Relaxed point defects in WN2 (P6422)

Each is one defect in a periodic cell, named by the atoms that it adds and removes. Nearby atoms may have rearranged, and its site needn't be the most stable one. Unless it was free, the lattice is the bulk crystal's, which may come from another functional.

O in place of one N atom (N35OW18, charge +1), loosely relaxed in HSE06:
54
Lattice="8.7116 5.0296 0 0 10.0593 0 0 0 12.7831" pbc="T T T"
W 2.902 10.059 0
N 4.732 3.954 1.054
N 1.051 6.079 1.077
N 6.831 6.132 1.054
N 1.838 8.984 1.058
N 7.633 8.976 1.075
N 3.954 11.121 1.083
W 1.452 7.542 2.129
W 7.24 7.543 2.113
W 4.369 12.568 2.133
O 0.01 2.075 3.186
N 2.92 2.901 3.242
N 2.905 7.148 3.201
N 0.012 7.938 3.205
N 5.814 7.93 3.169
N 5.827 12.176 3.172
W 1.48 2.516 4.276
W 4.35 7.54 4.257
W 7.267 12.573 4.26
N 1.875 1.114 5.349
N 1.064 3.953 5.305
N 6.853 3.958 5.32
N 4.753 6.098 5.317
N 3.958 8.985 5.326
N 7.659 11.12 5.324
W 0.006 5.035 6.395
W 5.805 5.03 6.395
W 2.928 10.06 6.41
N 1.846 9.003 7.449
N 7.656 8.996 7.447
N 4.74 3.966 7.457
N 1.059 6.089 7.461
N 6.87 6.092 7.453
N 3.992 11.105 7.469
W 7.268 7.544 8.519
W 1.454 7.553 8.52
W 4.366 12.575 8.527
N 0.008 2.122 9.581
N 2.913 2.883 9.595
N 2.91 7.169 9.569
N 0.008 7.934 9.592
N 5.819 7.917 9.594
N 5.818 12.195 9.592
W 4.354 7.547 10.645
W 1.452 2.512 10.654
W 7.265 12.581 10.653
N 1.837 1.066 11.729
N 1.044 3.964 11.72
N 6.846 3.971 11.716
N 4.718 6.083 11.713
N 3.955 8.997 11.708
N 7.659 11.124 11.717
W 5.778 5.029 12.767
W 8.706 10.062 12.782

O in place of one N atom (N35OW18, atomic moments summing to 1 μB), relaxed in HSE06:
54
Lattice="8.7116 5.0296 0 0 10.0593 0 0 0 12.7831" pbc="T T T"
W 0.013 5.073 0.012
W 2.924 10.095 0.002
N 1.103 6.188 0.992
N 6.858 6.243 0.953
N 4.015 11.198 1.009
N 4.815 4.022 1.128
N 1.906 9.076 1.151
N 7.737 9.054 1.198
W 1.487 7.579 2.136
W 7.272 7.561 2.125
W 4.398 12.594 2.135
O 0.011 1.979 3.194
N 2.912 2.888 3.214
N 2.921 7.122 3.216
N 0.017 7.925 3.196
N 5.83 7.921 3.176
N 5.828 12.15 3.195
W 1.477 2.5 4.256
W 4.365 7.54 4.263
W 7.277 12.577 4.26
N 1.051 3.954 5.258
N 6.873 3.983 5.298
N 4.785 6.117 5.344
N 3.962 8.994 5.321
N 1.925 1.145 5.371
N 7.692 11.153 5.356
W 5.795 4.994 6.403
W 2.901 10.02 6.424
W 8.704 10.024 6.392
N 4.702 3.876 7.387
N 1.76 8.927 7.371
N 7.608 8.927 7.388
N 1.046 5.99 7.51
N 6.836 6.011 7.527
N 3.935 11.007 7.567
W 1.436 7.508 8.505
W 7.256 7.513 8.523
W 4.347 12.537 8.533
N 2.935 7.225 9.522
N 0.027 2.165 9.562
N 2.933 2.909 9.629
N 0.026 7.894 9.624
N 5.844 7.922 9.634
N 5.824 12.231 9.582
W 1.458 2.528 10.666
W 4.355 7.544 10.651
W 7.263 12.572 10.671
N 1.815 1.066 11.733
N 1.035 3.977 11.727
N 6.853 3.976 11.717
N 4.666 6.046 11.691
N 3.942 8.984 11.722
N 7.6 11.103 11.744
W 5.793 5.064 12.753
